Relaxed structures: P-31m Ta2N(10-10) on R-3c Ga2O3(01-12)

1 cell of Ta2N(10-10) on 1 of Ga2O3(01-12), with [0001] along [2-1-10]; the film is strained by +1.3% and +0.8% in the plane and −0.9% along its normal. The learned potential PET-MAD placed the film on the substrate, for up to three pairs of terminations. DFT then relaxed up to 6 Å on each side of the interface, with the rest of the substrate held and the rest of the film rigid, and the same atoms of each slab alone.

The interface (20 Ga, 9 N, 30 O and 18 Ta atoms), relaxed in r2SCAN+rVV10:
77
Lattice="4.9855 0 0 0 5.3197 0 0 0 44.8" pbc="T T F"
O 1.763 0.865 7.13
O 0.734 3.525 7.131
Ga 2.32 2.64 7.556
Ga 0.178 5.299 7.555
O 4.029 1.434 8.12
O 3.454 4.095 8.119
Ga 2.539 0.275 8.931
Ga 4.943 2.933 8.931
O 1.713 2.186 9.363
O 0.785 4.846 9.362
O 3.261 0.429 10.716
O 4.22 3.087 10.716
Ga 2.491 2.326 11.088
Ga 0.003 4.985 11.086
O 0.98 1.133 11.845
O 1.513 3.793 11.845
Ga 0 2.605 12.609
Ga 2.493 5.265 12.609
O 3.249 1.842 12.946
O 4.229 4.502 12.946
O 1.736 0.101 14.374
O 0.756 2.76 14.374
Ga 2.493 1.997 14.711
Ga 0 4.657 14.711
O 4.005 0.809 15.475
O 3.473 3.469 15.475
Ga 0 2.281 16.24
Ga 2.493 4.941 16.24
O 1.736 1.518 16.577
O 0.756 4.178 16.577
O 4.229 2.437 18.005
O 3.249 5.097 18.005
Ga 2.493 1.674 18.342
Ga 0 4.333 18.342
O 0.978 0.483 19.109
O 1.51 3.144 19.097
Ga 4.982 1.955 19.868
Ga 2.49 4.602 19.865
O 3.252 1.182 20.185
O 4.229 3.852 20.206
O 0.796 2.139 21.608
O 1.76 4.768 21.648
Ga 0.017 4.095 21.936
Ga 2.486 1.249 21.955
O 4.036 0.22 22.701
O 3.442 2.754 22.682
Ga 4.98 1.722 23.367
Ga 2.544 4.045 23.722
O 0.624 3.553 23.834
O 1.614 0.953 23.924
Ta 2.551 0.588 25.688
N 3.705 2.241 25.691
Ta 4.678 4.027 25.707
N 1.166 4.944 27.022
Ta 4.978 1.43 27.174
Ta 2.392 3.186 27.168
Ta 2.411 0.507 28.664
N 3.665 2.293 28.675
Ta 4.943 4.074 28.663
Ta 4.932 1.411 30.189
Ta 2.426 3.173 30.19
N 3.678 4.952 30.18
Ta 2.406 0.519 31.697
N 1.19 2.292 31.694
Ta 4.952 4.065 31.697
Ta 4.933 1.416 33.201
Ta 2.431 3.167 33.199
N 3.682 4.954 33.197
Ta 2.422 0.499 34.717
N 3.682 2.292 34.723
Ta 4.938 4.086 34.72
Ta 4.963 1.378 36.231
Ta 2.397 3.199 36.227
N 1.19 4.949 36.316
Ta 2.653 0.571 37.583
Ta 4.712 4.008 37.588
N 3.679 2.292 37.726

The strained slab of P-31m Ta2N(10-10) alone (9 N and 18 Ta atoms), relaxed in r2SCAN+rVV10:
27
Lattice="4.9855 0 0 0 5.3197 0 0 0 25.6" pbc="T T F"
N 3.691 2.273 6.818
Ta 2.622 0.583 6.914
Ta 4.759 3.963 6.913
Ta 4.98 1.375 8.234
Ta 2.401 3.171 8.234
N 1.198 4.933 8.17
Ta 2.439 0.484 9.75
N 3.691 2.272 9.78
Ta 4.942 4.061 9.75
Ta 4.946 1.393 11.283
Ta 2.436 3.152 11.282
N 3.691 4.932 11.297
Ta 2.417 0.499 12.801
N 1.201 2.272 12.798
Ta 4.962 4.044 12.801
Ta 4.944 1.396 14.305
Ta 2.442 3.146 14.303
N 3.693 4.934 14.301
Ta 2.433 0.478 15.821
N 3.693 2.271 15.827
Ta 4.949 4.065 15.823
Ta 4.974 1.357 17.335
Ta 2.408 3.178 17.331
N 1.201 4.928 17.42
Ta 2.664 0.551 18.687
Ta 4.723 3.987 18.692
N 3.69 2.272 18.83
